Relaxed structures from a DFT study of interstitial Na at the double Shockley stacking fault (6,2) on (0001) in SiC (P63mc); 4H polytype

They can include metastable forms, forms that only their symmetry keeps from distorting, and reference structures, such as a clean host or a free molecule. Many lattices were held, and may come from another functional. Learned potentials proposed many of the starting structures, and made any amorphous part.

A periodic cell with the fault and a point defect at one site (144 C, 1 Na and 144 Si atoms, charge +1), relaxed in r2SCAN:
289
Lattice="9.2277 -5.3276 0 0 10.6552 0 -1.538 0.8879 30.1994" pbc="T T T"
C 4.614 -2.665 1.883
C 7.689 -2.664 1.883
C 0 0 1.884
C 3.076 -0.001 1.885
C 6.152 0 1.884
C 1.537 2.664 1.885
C 4.614 2.664 1.885
C 7.69 2.664 1.883
C -0.001 5.328 1.883
C 3.076 5.327 1.884
C 6.152 5.328 1.883
C 1.538 7.99 1.883
Si 7.69 -4.439 2.508
Si 6.151 -1.776 2.508
Si 1.537 0.888 2.508
Si 4.614 0.888 2.508
Si 7.689 0.888 2.508
Si -0.002 3.553 2.507
Si 3.076 3.552 2.508
Si 6.153 3.553 2.507
Si 1.537 6.215 2.508
Si 4.614 6.215 2.508
Si 0 8.879 2.508
Si 3.076 8.877 2.507
C 7.689 -4.438 4.403
C 6.149 -1.776 4.403
C 1.537 0.888 4.404
C 4.613 0.888 4.404
C 7.688 0.89 4.403
C -0.005 3.554 4.401
C 3.075 3.552 4.404
C 6.155 3.554 4.401
C 1.536 6.214 4.403
C 4.614 6.214 4.403
C 0.001 8.879 4.404
C 3.075 8.875 4.401
Si 7.686 -2.662 5.019
Si 3.075 -0.006 5.012
Si 6.152 0 5.017
Si 1.531 2.667 5.012
Si 4.618 2.667 5.012
Si 7.691 2.666 5.019
Si -0.004 5.329 5.019
Si 3.075 5.329 5.017
Si 6.154 5.329 5.019
Si 1.537 7.988 5.019
Si 4.612 7.988 5.019
Si -0.002 10.655 5.017
C 7.683 -2.661 6.912
C 3.074 -0.01 6.903
C 6.153 -0.001 6.91
C 1.527 2.67 6.903
C 4.621 2.669 6.903
C 7.693 2.667 6.912
C -0.006 5.331 6.912
C 3.074 5.331 6.91
C 6.155 5.331 6.912
C 1.536 7.987 6.911
C 4.612 7.987 6.911
C -0.005 10.654 6.91
Si 6.15 -3.551 7.542
Si 4.62 -0.896 7.524
Si 7.689 -0.888 7.542
Si -0.013 1.774 7.524
Si 3.074 1.776 7.485
Si 6.161 1.774 7.524
Si 7.687 4.44 7.542
Si 1.533 4.451 7.524
Si 4.615 4.451 7.524
Si -0.002 7.104 7.542
Si 3.074 7.105 7.542
Si 1.528 9.759 7.524
C 3.074 1.776 9.343
C 4.635 -0.917 9.425
C 7.686 -0.887 9.446
C -0.038 1.77 9.425
C 6.186 1.77 9.425
C 7.69 4.441 9.446
C 1.523 4.474 9.425
C 4.625 4.474 9.425
C -0.002 7.104 9.443
C 3.074 7.102 9.446
C 6.15 7.103 9.443
C 1.513 9.739 9.425
Si 3.074 -0.116 9.985
Si 1.437 2.721 9.985
Si 4.711 2.721 9.985
Si 7.669 -2.659 10.075
Si 6.154 -0.002 10.07
Si 7.707 2.669 10.075
Si -0.016 5.342 10.075
Si 3.074 5.332 10.07
Si 6.164 5.341 10.075
Si 1.531 7.972 10.075
Si 4.618 7.972 10.075
Si -0.005 10.653 10.071
Na 3.072 1.773 11.328
C 7.678 -2.666 11.966
C 3.074 -0.094 12.003
C 6.182 -0.018 11.966
C 1.457 2.709 12.002
C 4.691 2.709 12.002
C 7.699 2.662 11.966
C -0.005 5.337 11.966
C 6.155 5.337 11.966
C 3.075 5.363 11.967
C 1.53 7.982 11.966
C 4.619 7.983 11.966
C -0.033 10.637 11.967
Si 6.151 -1.791 12.605
Si 7.702 0.895 12.605
Si -0.047 3.578 12.622
Si 6.196 3.577 12.622
Si 1.524 6.222 12.605
Si 4.625 6.223 12.605
Si 7.675 6.222 12.605
Si 3.075 8.825 12.622
Si -0.002 8.864 12.605
Si 1.44 0.831 12.684
Si 4.709 0.832 12.684
Si 3.075 3.662 12.683
C 7.689 -4.438 14.491
C 6.15 -1.777 14.491
C 1.525 0.88 14.529
C 4.626 0.88 14.529
C 7.689 0.89 14.491
C -0.011 3.558 14.504
C 3.075 3.565 14.528
C 6.162 3.558 14.503
C 1.535 6.214 14.491
C 4.615 6.214 14.491
C 0.001 8.878 14.491
C 3.075 8.866 14.504
Si 6.152 -3.552 15.127
Si 4.614 -0.905 15.142
Si 7.682 -0.884 15.133
Si -0.014 1.783 15.142
Si 3.076 1.775 15.134
Si 6.165 1.783 15.142
Si 1.524 4.448 15.142
Si 4.627 4.448 15.142
Si 7.697 4.444 15.133
Si 0 7.103 15.127
Si 3.076 7.094 15.133
Si 1.537 9.751 15.142
C 6.153 -3.552 17.008
C 4.614 -0.893 17.016
C 7.686 -0.886 17.012
C -0.003 1.778 17.016
C 3.077 1.775 17.01
C 6.156 1.778 17.016
C 1.535 4.441 17.016
C 4.619 4.441 17.016
C 7.695 4.442 17.011
C 0.001 7.103 17.008
C 3.077 7.098 17.012
C 1.539 9.762 17.016
Si 7.687 -2.662 17.644
Si 0.002 0 17.645
Si 3.077 -0.003 17.643
Si 6.152 0 17.645
Si 1.537 2.664 17.643
Si 4.617 2.664 17.643
Si 7.694 2.666 17.644
Si -0.003 5.329 17.644
Si 3.077 5.326 17.645
Si 6.157 5.329 17.644
Si 1.539 7.987 17.644
Si 4.614 7.987 17.644
C 7.689 -2.663 19.522
C 0.002 0 19.523
C 3.077 0 19.522
C 6.152 0 19.523
C 1.539 2.663 19.522
C 4.615 2.663 19.522
C 7.692 2.664 19.522
C 0 5.328 19.522
C 3.077 5.326 19.523
C 6.154 5.328 19.522
C 1.539 7.989 19.522
C 4.615 7.989 19.522
Si 7.691 -4.439 20.151
Si 3.077 -1.777 20.15
Si 6.152 -1.776 20.151
Si 1.539 0.888 20.151
Si 4.614 0.888 20.151
Si 7.69 0.888 20.151
Si 0 3.552 20.15
Si 3.077 3.551 20.151
Si 6.154 3.552 20.15
Si 1.539 6.214 20.151
Si 4.615 6.214 20.151
Si 0.002 8.879 20.151
C 7.69 -4.439 22.031
C 3.076 -1.776 22.03
C 6.151 -1.776 22.031
C 1.538 0.888 22.031
C 4.614 0.888 22.031
C 7.69 0.888 22.031
C 0 3.552 22.03
C 3.076 3.552 22.031
C 6.152 3.552 22.03
C 1.538 6.215 22.031
C 4.614 6.215 22.031
C 0 8.88 22.031
Si 6.152 -3.551 22.663
Si 1.538 -0.888 22.663
Si 4.614 -0.888 22.663
Si 7.69 -0.888 22.663
Si 0 1.776 22.663
Si 3.076 1.776 22.663
Si 6.152 1.776 22.663
Si 1.538 4.44 22.663
Si 4.614 4.44 22.663
Si 7.69 4.44 22.662
Si 0 7.104 22.663
Si 3.076 7.103 22.662
C 6.151 -3.551 24.551
C 1.538 -0.887 24.55
C 4.613 -0.888 24.55
C 7.689 -0.888 24.55
C 0 1.776 24.551
C 3.076 1.776 24.551
C 6.151 1.776 24.551
C 1.538 4.44 24.55
C 4.614 4.44 24.55
C 7.689 4.44 24.55
C 0 7.104 24.551
C 3.076 7.104 24.55
Si 7.69 -4.439 25.173
Si 3.076 -1.775 25.173
Si 6.152 -1.776 25.173
Si 1.538 0.888 25.174
Si 4.614 0.888 25.174
Si 7.69 0.888 25.173
Si 0 3.552 25.174
Si 3.076 3.552 25.174
Si 6.152 3.552 25.173
Si 1.538 6.216 25.173
Si 4.614 6.216 25.173
Si 0 8.88 25.173
C 7.689 -4.439 27.057
C 3.076 -1.775 27.057
C 6.151 -1.776 27.057
C 1.538 0.888 27.057
C 4.613 0.888 27.057
C 7.689 0.888 27.057
C 0 3.552 27.057
C 3.076 3.552 27.057
C 6.151 3.552 27.057
C 1.538 6.216 27.057
C 4.613 6.216 27.057
C 0 8.88 27.057
Si 4.614 -2.664 27.685
Si 7.689 -2.663 27.685
Si 0 0 27.685
Si 3.076 0 27.685
Si 6.151 0 27.685
Si 1.538 2.664 27.686
Si 4.614 2.664 27.685
Si 7.689 2.664 27.685
Si 0 5.328 27.685
Si 3.076 5.328 27.685
Si 6.152 5.328 27.685
Si 1.538 7.992 27.685
C 4.614 -2.664 29.576
C 7.689 -2.664 29.577
C 0 0 29.577
C 3.076 0 29.577
C 6.152 0 29.577
C 1.538 2.664 29.577
C 4.614 2.664 29.577
C 7.69 2.664 29.576
C 0 5.328 29.577
C 3.076 5.328 29.577
C 6.152 5.328 29.577
C 1.538 7.991 29.577
Si 3.076 -1.776 30.195
Si 6.151 -1.776 30.195
Si -1.538 0.888 30.196
Si 1.538 0.888 30.196
Si 4.614 0.888 30.196
Si 0 3.552 30.196
Si 3.076 3.552 30.196
Si 6.152 3.552 30.195
Si -1.538 6.216 30.195
Si 1.538 6.216 30.196
Si 4.614 6.216 30.195
Si 0 8.879 30.195

A periodic cell with the fault and a point defect at one site (144 C, 1 Na and 144 Si atoms, charge +1), relaxed in r2SCAN:
289
Lattice="9.2277 -5.3276 0 0 10.6552 0 -1.538 0.8879 30.1994" pbc="T T T"
Si 7.672 -2.66 0.003
Si 6.157 -0.003 -0.002
Si 9.215 0.014 0.003
Si 7.71 2.668 0.003
Si 3.077 5.331 -0.002
Si 6.167 5.341 0.003
Si 9.225 5.325 -0.002
Si 1.534 7.972 0.003
Si 4.621 7.971 0.003
Na 3.073 1.773 1.258
C 7.68 -2.667 1.894
C 3.077 -0.095 1.928
C 6.184 -0.019 1.894
C 1.457 2.71 1.927
C 4.694 2.709 1.927
C 7.701 2.661 1.894
C -0.003 5.337 1.894
C 6.156 5.336 1.894
C 3.077 5.363 1.894
C 1.532 7.982 1.894
C 4.622 7.982 1.894
C -0.031 10.636 1.894
Si 6.154 -1.792 2.538
Si 7.704 0.893 2.538
Si 1.527 6.223 2.538
Si 4.627 6.223 2.538
Si 7.677 6.221 2.538
Si 0 8.864 2.538
Si 1.441 0.831 2.617
Si 4.711 0.831 2.615
Si -0.046 3.578 2.552
Si 6.198 3.577 2.551
Si 3.076 3.662 2.615
Si 3.077 8.825 2.552
C 7.691 -4.439 4.429
C 6.151 -1.778 4.429
C 7.691 0.889 4.429
C -0.011 3.558 4.437
C 6.164 3.557 4.437
C 1.537 6.214 4.429
C 4.617 6.214 4.429
C 0.002 8.877 4.429
C 3.077 8.866 4.437
C 1.527 0.88 4.466
C 4.626 0.88 4.465
C 3.077 3.564 4.465
Si 7.687 -2.665 5.067
Si 3.077 -0.015 5.072
Si 6.167 -0.01 5.081
Si 1.526 2.67 5.072
Si 4.627 2.67 5.072
Si 7.694 2.663 5.067
Si -0.001 5.33 5.067
Si 3.077 5.344 5.081
Si 6.154 5.33 5.067
Si 1.537 7.987 5.067
Si 4.617 7.987 5.067
Si -0.014 10.646 5.081
C 4.615 -2.665 6.945
C 7.688 -2.665 6.945
C 3.076 -0.003 6.946
C 1.536 2.665 6.946
C 4.616 2.665 6.946
C 7.691 2.663 6.945
C 0 5.329 6.945
C 6.151 5.329 6.945
C 1.536 7.991 6.945
C 6.157 -0.004 6.952
C 3.076 5.333 6.952
C -0.005 10.652 6.952
Si 6.152 -3.552 7.584
Si 4.616 -0.89 7.583
Si 7.693 -0.89 7.585
Si -0.003 1.775 7.583
Si 3.076 1.776 7.579
Si 6.154 1.775 7.583
Si 1.537 4.442 7.583
Si 4.614 4.442 7.583
Si 7.686 4.437 7.585
Si 0 7.103 7.584
Si 3.076 7.107 7.585
Si 1.536 9.765 7.583
C 6.151 -3.552 9.467
C 1.537 -0.888 9.466
C 4.614 -0.888 9.466
C 7.691 -0.889 9.468
C -0.001 1.776 9.467
C 3.076 1.776 9.464
C 6.152 1.776 9.466
C 1.538 4.44 9.467
C 4.613 4.44 9.466
C 7.688 4.439 9.468
C 0 7.104 9.467
C 3.075 7.105 9.468
Si 4.614 -2.663 10.095
Si 7.689 -2.664 10.096
Si -0.001 0 10.094
Si 3.076 0 10.093
Si 6.152 0 10.094
Si 1.538 2.664 10.093
Si 4.614 2.664 10.093
Si 7.689 2.663 10.096
Si 0 5.328 10.096
Si 3.076 5.328 10.095
Si 6.151 5.328 10.096
Si 1.537 7.992 10.096
C 4.614 -2.663 11.975
C 7.69 -2.664 11.975
C 0 0 11.974
C 3.076 0.001 11.973
C 6.152 0 11.974
C 1.538 2.664 11.974
C 4.614 2.664 11.973
C 7.69 2.664 11.975
C 0 5.328 11.975
C 3.076 5.328 11.974
C 6.151 5.328 11.975
C 1.538 7.992 11.975
Si 7.69 -4.44 12.602
Si 3.076 -1.775 12.602
Si 6.152 -1.776 12.602
Si 1.538 0.888 12.601
Si 4.614 0.888 12.602
Si 7.69 0.888 12.602
Si 0 3.552 12.602
Si 3.076 3.552 12.601
Si 6.152 3.552 12.602
Si 1.538 6.216 12.602
Si 4.614 6.216 12.602
Si 0 8.88 12.602
C 7.69 -4.439 14.484
C 3.076 -1.775 14.484
C 6.152 -1.775 14.484
C 1.538 0.888 14.484
C 4.614 0.888 14.484
C 7.69 0.888 14.484
C 0 3.552 14.484
C 3.076 3.552 14.484
C 6.152 3.552 14.484
C 1.538 6.216 14.484
C 4.614 6.216 14.484
C 0 8.88 14.484
Si 6.152 -3.551 15.109
Si 1.538 -0.888 15.109
Si 4.614 -0.888 15.109
Si 7.69 -0.888 15.109
Si 0 1.776 15.109
Si 3.076 1.776 15.109
Si 6.152 1.776 15.109
Si 1.538 4.44 15.109
Si 4.614 4.44 15.109
Si 7.69 4.44 15.109
Si 0 7.104 15.109
Si 3.076 7.104 15.109
C 6.152 -3.551 16.994
C 1.538 -0.887 16.994
C 4.614 -0.887 16.994
C 7.69 -0.887 16.994
C 0 1.777 16.994
C 3.076 1.777 16.994
C 6.152 1.777 16.994
C 1.538 4.44 16.994
C 4.614 4.44 16.994
C 7.69 4.44 16.994
C 0 7.104 16.994
C 3.076 7.104 16.994
Si 4.614 -2.663 17.616
Si 7.69 -2.663 17.617
Si 0 0.001 17.616
Si 3.076 0.001 17.616
Si 6.152 0.001 17.616
Si 1.538 2.665 17.617
Si 4.614 2.665 17.617
Si 7.69 2.665 17.616
Si 0 5.328 17.617
Si 3.076 5.328 17.617
Si 6.152 5.328 17.616
Si 1.538 7.992 17.616
C 4.613 -2.662 19.502
C 7.689 -2.662 19.503
C 0 0.001 19.503
C 3.076 0.001 19.503
C 6.151 0.002 19.503
C 1.538 2.665 19.504
C 4.613 2.665 19.503
C 7.689 2.665 19.503
C 0 5.329 19.503
C 3.076 5.329 19.503
C 6.151 5.329 19.503
C 1.537 7.993 19.503
Si 7.689 -4.438 20.123
Si 3.075 -1.775 20.123
Si 6.151 -1.774 20.123
Si 1.537 0.889 20.124
Si 4.613 0.889 20.123
Si 7.689 0.89 20.123
Si -0.001 3.553 20.124
Si 3.076 3.553 20.124
Si 6.152 3.553 20.123
Si 1.537 6.217 20.123
Si 4.613 6.217 20.123
Si -0.001 8.881 20.123
C 7.689 -4.438 22.011
C 3.075 -1.775 22.011
C 6.15 -1.774 22.011
C 1.537 0.889 22.012
C 4.613 0.89 22.011
C 7.688 0.89 22.011
C -0.001 3.554 22.012
C 3.076 3.554 22.012
C 6.152 3.554 22.011
C 1.537 6.218 22.011
C 4.613 6.218 22.011
C -0.001 8.881 22.011
Si 6.151 -3.549 22.635
Si 1.537 -0.888 22.634
Si 4.612 -0.886 22.635
Si 7.687 -0.885 22.634
Si -0.001 1.777 22.635
Si 3.075 1.778 22.635
Si 6.151 1.778 22.635
Si 1.537 4.442 22.635
Si 4.615 4.443 22.634
Si 7.69 4.441 22.635
Si -0.001 7.105 22.635
Si 3.076 7.105 22.635
C 6.152 -3.548 24.531
C 4.611 -0.887 24.53
C 7.685 -0.884 24.529
C -0.001 1.777 24.531
C 3.076 1.777 24.531
C 6.151 1.779 24.531
C 1.538 4.441 24.531
C 4.618 4.443 24.529
C 7.692 4.441 24.531
C -0.002 7.103 24.531
C 3.077 7.103 24.531
C 1.538 9.764 24.529
Si 7.689 -4.439 25.145
Si 6.149 -1.773 25.146
Si 1.538 0.883 25.14
Si 4.614 0.889 25.145
Si 7.686 0.891 25.146
Si -0.005 3.556 25.14
Si 3.081 3.556 25.14
Si 6.155 3.555 25.146
Si 1.538 6.218 25.145
Si 4.617 6.218 25.146
Si 0 8.877 25.146
Si 3.076 8.877 25.146
C 6.148 -1.773 27.039
C 1.539 0.878 27.03
C 4.618 0.887 27.038
C 7.686 0.891 27.039
C -0.008 3.557 27.03
C 3.086 3.557 27.03
C 6.158 3.554 27.039
C 1.539 6.219 27.038
C 4.619 6.219 27.039
C 7.688 6.214 27.038
C 0.001 8.874 27.039
C 3.077 8.874 27.039
Si 1.539 2.664 27.613
Si 4.615 -2.664 27.669
Si 7.679 -2.666 27.651
Si 3.085 -0.008 27.651
Si 6.153 0 27.67
Si 4.626 2.661 27.651
Si 7.691 2.664 27.669
Si -0.003 5.339 27.651
Si 3.08 5.339 27.651
Si 6.152 5.327 27.67
Si 1.539 7.992 27.67
Si -0.007 10.647 27.651
C 1.539 2.663 29.471
C 4.615 -2.665 29.57
C 7.655 -2.67 29.552
C 3.1 -0.03 29.552
C 6.151 0 29.573
C 4.651 2.658 29.552
C 7.691 2.663 29.57
C 6.155 5.328 29.573
C -0.012 5.361 29.552
C 3.09 5.36 29.552
C 1.539 7.989 29.573
C -0.022 10.626 29.552
Si 1.54 0.772 30.112
Si -0.099 3.609 30.112
Si 3.175 3.607 30.113

A periodic cell with the fault and a point defect at one site (144 C, 1 Na and 144 Si atoms, charge +1), relaxed in r2SCAN:
289
Lattice="9.2277 -5.3276 0 0 10.6552 0 -1.538 0.8879 30.1994" pbc="T T T"
Si 7.664 -2.648 0.033
Si 6.162 0.004 0.018
Si 9.225 0.002 0.018
Si 4.647 2.68 0.033
Si 7.695 2.655 0.018
Si 3.087 5.329 0.018
Si 6.15 5.331 0.018
Si 1.542 7.956 0.033
Si 4.617 7.983 0.018
Si 3.137 -0.034 0.063
Si 1.542 2.729 0.063
Si 9.174 5.293 0.063
C 7.686 -2.661 1.91
C 3.086 -0.005 1.919
C 6.156 0 1.9
C 1.542 2.668 1.919
C 4.627 2.667 1.909
C 7.696 2.661 1.9
C 0.003 5.325 1.9
C 3.082 5.325 1.9
C 6.156 5.328 1.9
C 1.543 7.98 1.909
C 4.617 7.988 1.9
C -0.001 10.651 1.919
Si 7.685 -4.436 2.548
Si 6.15 -1.774 2.545
Si 1.542 0.886 2.544
Si 4.627 0.891 2.548
Si 7.694 0.886 2.541
Si -0.004 3.555 2.548
Si 3.089 3.555 2.548
Si 6.162 3.553 2.545
Si 1.543 6.207 2.545
Si 4.618 6.214 2.541
Si 0.005 8.868 2.548
Si 3.081 8.867 2.548
C 7.693 -4.44 4.43
C 6.153 -1.776 4.429
C 1.542 0.886 4.426
C 4.62 0.888 4.43
C 7.694 0.886 4.426
C 0.002 3.55 4.43
C 3.082 3.55 4.43
C 6.159 3.552 4.429
C 1.542 6.21 4.429
C 4.618 6.214 4.426
C 0.005 8.876 4.43
C 3.08 8.876 4.43
Si 4.618 -2.666 5.059
Si 7.692 -2.664 5.059
Si 0.003 -0.002 5.058
Si 3.081 -0.002 5.057
Si 6.157 -0.001 5.059
Si 1.542 2.663 5.058
Si 4.62 2.663 5.059
Si 7.694 2.661 5.059
Si 0.003 5.326 5.059
Si 3.081 5.326 5.059
Si 6.155 5.326 5.059
Si 1.542 7.987 5.059
C 4.617 -2.666 6.938
C 7.693 -2.665 6.937
C 0.004 -0.001 6.936
C 3.08 -0.001 6.936
C 6.156 -0.001 6.938
C 1.542 2.662 6.936
C 4.618 2.663 6.938
C 7.694 2.662 6.937
C 0.003 5.326 6.937
C 3.08 5.326 6.937
C 6.155 5.327 6.937
C 1.542 7.989 6.937
Si 6.155 -3.553 7.572
Si 1.542 -0.889 7.571
Si 4.618 -0.889 7.571
Si 7.693 -0.889 7.572
Si 0.003 1.775 7.571
Si 3.08 1.774 7.571
Si 6.156 1.775 7.572
Si 1.542 4.438 7.571
Si 4.618 4.438 7.572
Si 7.693 4.438 7.571
Si 0.004 7.102 7.572
Si 3.08 7.102 7.572
C 6.155 -3.553 9.459
C 1.541 -0.889 9.458
C 4.616 -0.889 9.458
C 7.692 -0.889 9.459
C 0.003 1.775 9.458
C 3.079 1.775 9.458
C 6.154 1.775 9.459
C 1.541 4.439 9.458
C 4.617 4.439 9.459
C 7.692 4.439 9.458
C 0.003 7.103 9.459
C 3.079 7.103 9.459
Si 4.617 -2.665 10.085
Si 7.693 -2.665 10.085
Si 0.003 -0.001 10.084
Si 3.079 -0.001 10.084
Si 6.155 -0.001 10.085
Si 1.541 2.663 10.084
Si 4.617 2.663 10.085
Si 7.692 2.663 10.085
Si 0.003 5.327 10.085
Si 3.079 5.327 10.085
Si 6.155 5.327 10.085
Si 1.541 7.991 10.085
C 4.617 -2.664 11.968
C 7.693 -2.665 11.968
C 0.003 -0.001 11.968
C 3.078 -0.001 11.968
C 6.154 -0.001 11.968
C 1.541 2.663 11.968
C 4.616 2.663 11.968
C 7.692 2.663 11.968
C 0.003 5.327 11.968
C 3.079 5.327 11.968
C 6.155 5.327 11.968
C 1.541 7.991 11.968
Si 7.693 -4.44 12.594
Si 3.079 -1.777 12.594
Si 6.155 -1.777 12.594
Si 1.541 0.887 12.594
Si 4.616 0.887 12.594
Si 7.692 0.887 12.594
Si 0.003 3.551 12.594
Si 3.079 3.551 12.594
Si 6.154 3.551 12.594
Si 1.541 6.215 12.594
Si 4.617 6.215 12.594
Si 0.003 8.879 12.594
C 7.693 -4.44 14.48
C 3.079 -1.777 14.48
C 6.155 -1.777 14.48
C 1.541 0.887 14.48
C 4.616 0.887 14.48
C 7.693 0.887 14.48
C 0.003 3.551 14.48
C 3.079 3.551 14.48
C 6.155 3.551 14.48
C 1.541 6.215 14.48
C 4.617 6.215 14.48
C 0.003 8.879 14.48
Si 6.155 -3.552 15.103
Si 1.541 -0.889 15.103
Si 4.616 -0.889 15.103
Si 7.693 -0.889 15.103
Si 0.003 1.775 15.104
Si 3.079 1.775 15.103
Si 6.155 1.775 15.103
Si 1.541 4.439 15.103
Si 4.617 4.439 15.103
Si 7.693 4.439 15.103
Si 0.003 7.103 15.103
Si 3.079 7.103 15.103
C 6.155 -3.552 16.991
C 1.541 -0.889 16.991
C 4.617 -0.888 16.991
C 7.693 -0.889 16.991
C 0.003 1.775 16.992
C 3.079 1.775 16.991
C 6.155 1.775 16.991
C 1.541 4.439 16.991
C 4.617 4.439 16.991
C 7.693 4.439 16.991
C 0.003 7.103 16.991
C 3.079 7.103 16.991
Si 4.617 -2.664 17.612
Si 7.693 -2.664 17.613
Si 0.003 -0.001 17.613
Si 3.079 0 17.613
Si 6.154 -0.001 17.612
Si 1.541 2.663 17.613
Si 4.617 2.664 17.612
Si 7.693 2.663 17.612
Si 0.003 5.327 17.612
Si 3.079 5.327 17.612
Si 6.155 5.327 17.612
Si 1.541 7.991 17.612
C 4.616 -2.663 19.502
C 7.692 -2.664 19.504
C 0.003 0 19.504
C 3.078 0 19.503
C 6.154 0 19.502
C 1.541 2.664 19.504
C 4.617 2.664 19.502
C 7.693 2.663 19.502
C 0.003 5.327 19.503
C 3.079 5.327 19.502
C 6.155 5.328 19.503
C 1.54 7.991 19.502
Si 7.692 -4.44 20.122
Si 3.077 -1.776 20.12
Si 6.154 -1.775 20.121
Si 1.54 0.888 20.123
Si 4.616 0.889 20.12
Si 7.691 0.887 20.12
Si 0.003 3.552 20.122
Si 3.079 3.552 20.121
Si 6.155 3.551 20.12
Si 1.541 6.215 20.12
Si 4.616 6.217 20.12
Si 0.003 8.878 20.121
C 7.692 -4.44 22.015
C 3.076 -1.776 22.011
C 6.151 -1.774 22.014
C 1.54 0.888 22.015
C 4.616 0.891 22.011
C 7.69 0.887 22.011
C 0.002 3.552 22.015
C 3.08 3.553 22.014
C 6.156 3.551 22.011
C 1.542 6.214 22.011
C 4.616 6.218 22.011
C 0.002 8.877 22.014
Si 6.153 -3.551 22.634
Si 1.54 -0.889 22.635
Si 4.61 -0.884 22.631
Si 7.691 -0.888 22.635
Si 0.002 1.776 22.638
Si 3.079 1.777 22.635
Si 6.154 1.776 22.637
Si 1.541 4.44 22.635
Si 4.622 4.443 22.63
Si 7.692 4.439 22.635
Si 0.002 7.096 22.63
Si 3.078 7.104 22.637
C 6.153 -3.547 24.535
C 4.601 -0.879 24.526
C 7.688 -0.89 24.535
C 0.002 1.776 24.539
C 3.079 1.781 24.535
C 6.154 1.776 24.538
C 1.545 4.438 24.535
C 4.632 4.448 24.525
C 7.696 4.436 24.535
C 0.003 7.086 24.525
C 3.078 7.104 24.538
C 1.537 9.764 24.535
Si 7.691 -4.441 25.15
Si 6.133 -1.764 25.122
Si 1.542 0.887 25.15
Si 0.003 3.553 25.15
Si 3.1 3.564 25.122
Si 0.003 8.855 25.122
Si 4.614 0.893 25.155
Si 7.689 0.883 25.155
Si 6.16 3.551 25.155
Si 1.544 6.211 25.155
Si 4.619 6.221 25.155
Si 3.073 8.879 25.155
C 6.077 -1.732 27.011
C 1.544 0.886 27.049
C 0.003 3.554 27.05
C 3.157 3.596 27.011
C 7.69 6.213 27.05
C 0.003 8.788 27.011
C 4.609 0.901 27.05
C 7.686 0.873 27.05
C 6.171 3.552 27.05
C 1.549 6.201 27.05
C 4.626 6.228 27.05
C 3.063 8.88 27.05
Si 7.549 -2.582 27.605
Si 1.685 2.747 27.605
Si 0.003 10.488 27.605
Si 3.081 -0.002 27.687
Si 6.136 0.023 27.688
Si 7.682 2.635 27.688
Si 4.647 2.668 27.687
Si 0.003 5.329 27.687
Si 6.153 5.326 27.687
Si 3.098 5.35 27.688
Si 1.552 7.962 27.687
Si 4.587 7.996 27.688
Na 0.004 1.775 28.612
C 7.638 -2.633 29.597
C 3.099 -0.012 29.583
C 6.151 0.004 29.58
C 1.597 2.694 29.597
C 4.624 2.664 29.58
C 7.691 2.656 29.58
C 0.004 5.348 29.584
C 3.084 5.332 29.581
C 6.137 5.315 29.584
C 1.544 7.984 29.58
C 4.611 7.991 29.58
C 0.004 10.591 29.596
